Relaxed structures from a DFT study of a vacancy of Ge in GeO2 (P42/mnm)

They can include metastable forms, forms that only their symmetry keeps from distorting, and reference structures, such as a clean host or a free molecule. Many lattices were held, and may come from another functional. Learned potentials proposed many of the starting structures, and made any amorphous part.

A supercell with the defect (47 Ge and 96 O atoms, charge -4), relaxed in r2SCAN:
143
Lattice="0 8.8233 8.6103 8.8233 0 -8.6103 0 8.8233 -8.6103" pbc="T T T"
O 7.459 7.459 -14.358
O 7.975 5.279 -12.924
O 5.279 7.975 -12.924
O 7.968 9.679 -12.931
Ge 6.634 11.013 -12.922
Ge 8.809 4.413 -11.482
O 7.473 7.473 -11.491
Ge 4.413 8.809 -11.482
O 5.766 10.165 -11.481
O 7.482 11.88 -11.481
Ge 6.619 6.619 -10.053
O 3.589 9.673 -10.055
O 7.97 9.677 -10.054
O 5.278 12.368 -10.058
O 7.974 14.058 -10.055
O 7.964 5.292 -10.046
O 5.292 7.964 -10.046
Ge 6.618 11.028 -10.048
O 7.441 3.107 -8.611
Ge 4.412 4.412 -8.611
Ge 8.806 4.39 -8.611
O 5.767 5.767 -8.611
O 3.107 7.441 -8.611
O 7.479 7.479 -8.611
Ge 4.39 8.806 -8.611
O 5.769 10.163 -8.611
O 7.484 11.878 -8.611
Ge 6.671 2.153 -7.172
O 5.269 3.554 -7.173
O 3.554 5.269 -7.173
O 7.964 5.292 -7.176
Ge 6.619 6.619 -7.168
Ge 2.153 6.671 -7.172
O 5.292 7.964 -7.176
O 3.589 9.673 -7.166
O 7.97 9.677 -7.167
Ge 2.182 11.005 -7.217
Ge 6.618 11.028 -7.174
O 5.278 12.368 -7.163
O 7.974 14.058 -7.166
Ge 6.642 15.465 -7.217
O 7.909 0.914 -7.104
O 0.914 7.909 -7.104
Ge 0 8.823 -5.914
O 3.064 11.888 -5.76
O 5.759 14.582 -5.76
O 5.696 1.39 -5.714
O 3.058 3.058 -5.726
O 7.433 3.128 -5.714
Ge 4.412 4.412 -5.745
Ge 8.809 4.413 -5.739
O 1.39 5.696 -5.714
O 5.765 5.765 -5.726
O 3.128 7.433 -5.714
O 7.473 7.473 -5.73
Ge 4.413 8.809 -5.739
O 1.365 10.188 -5.748
O 5.766 10.165 -5.74
O 7.482 11.88 -5.74
Ge 4.412 13.235 -5.741
Ge 2.203 2.203 -4.277
O 5.267 3.556 -4.296
O 3.556 5.267 -4.296
O 7.975 5.279 -4.297
Ge 2.189 6.634 -4.312
Ge 6.62 6.62 -4.277
O 0.856 7.968 -4.32
O 5.279 7.975 -4.297
O 3.544 9.672 -4.314
O 7.968 9.679 -4.291
Ge 2.203 11.026 -4.334
Ge 6.634 11.013 -4.299
O 0.848 12.368 -4.314
O 5.267 12.38 -4.315
O 3.556 14.09 -4.315
Ge 6.62 15.443 -4.334
O 3.064 3.064 -2.85
Ge 4.412 4.412 -2.87
O 1.341 5.766 -2.871
O 5.759 5.759 -2.85
O 3.057 7.482 -2.871
O 7.459 7.459 -2.863
Ge 0 8.823 -2.917
Ge 4.41 8.838 -2.872
O 1.351 10.174 -2.881
O 5.696 10.213 -2.897
O 3.058 11.881 -2.885
O 7.433 11.951 -2.897
Ge 0.014 13.233 -2.872
Ge 4.412 13.235 -2.866
O 1.39 14.519 -2.897
O 5.765 14.589 -2.885
O 3.128 16.256 -2.897
O 7.909 9.738 -1.506
O 0.915 16.732 -1.506
Ge 2.182 2.182 -1.393
O 0.85 3.589 -1.445
O 3.545 5.278 -1.448
Ge 2.205 6.618 -1.437
Ge 6.642 6.642 -1.393
O 0.853 7.97 -1.444
O 5.235 7.973 -1.445
O 3.532 9.682 -1.435
Ge 2.204 11.028 -1.443
Ge 6.671 10.976 -1.439
O 0.859 12.355 -1.435
O 5.269 12.377 -1.438
O 3.554 14.092 -1.438
Ge 2.153 15.494 -1.439
O 1.406 1.406 0
O 3.114 3.114 0
Ge 4.412 4.412 0
O 5.709 5.709 0
O 1.339 5.769 0
O 7.417 7.417 0
O 3.054 7.484 0
Ge 0 8.823 0
Ge 4.433 8.841 0
O 1.344 10.167 0
O 5.716 10.206 0
O 3.056 11.879 0
Ge 0.017 13.256 0
O 1.383 14.54 0
O 0.85 3.589 1.444
O 3.545 5.278 1.448
Ge 2.205 6.618 1.437
O 0.853 7.97 1.443
O 5.235 7.974 1.444
O 3.532 9.683 1.435
Ge 2.205 11.028 1.442
O 0.859 12.355 1.435
O 1.341 5.766 2.871
O 3.057 7.482 2.871
Ge 0 8.823 2.917
Ge 4.41 8.838 2.871
O 1.351 10.174 2.88
Ge 0.014 13.233 2.871
Ge 2.189 6.634 4.311
O 0.856 7.968 4.32
O 3.544 9.672 4.313
O 0.848 12.368 4.313
O 1.365 10.188 5.747
Ge 0 8.823 5.914
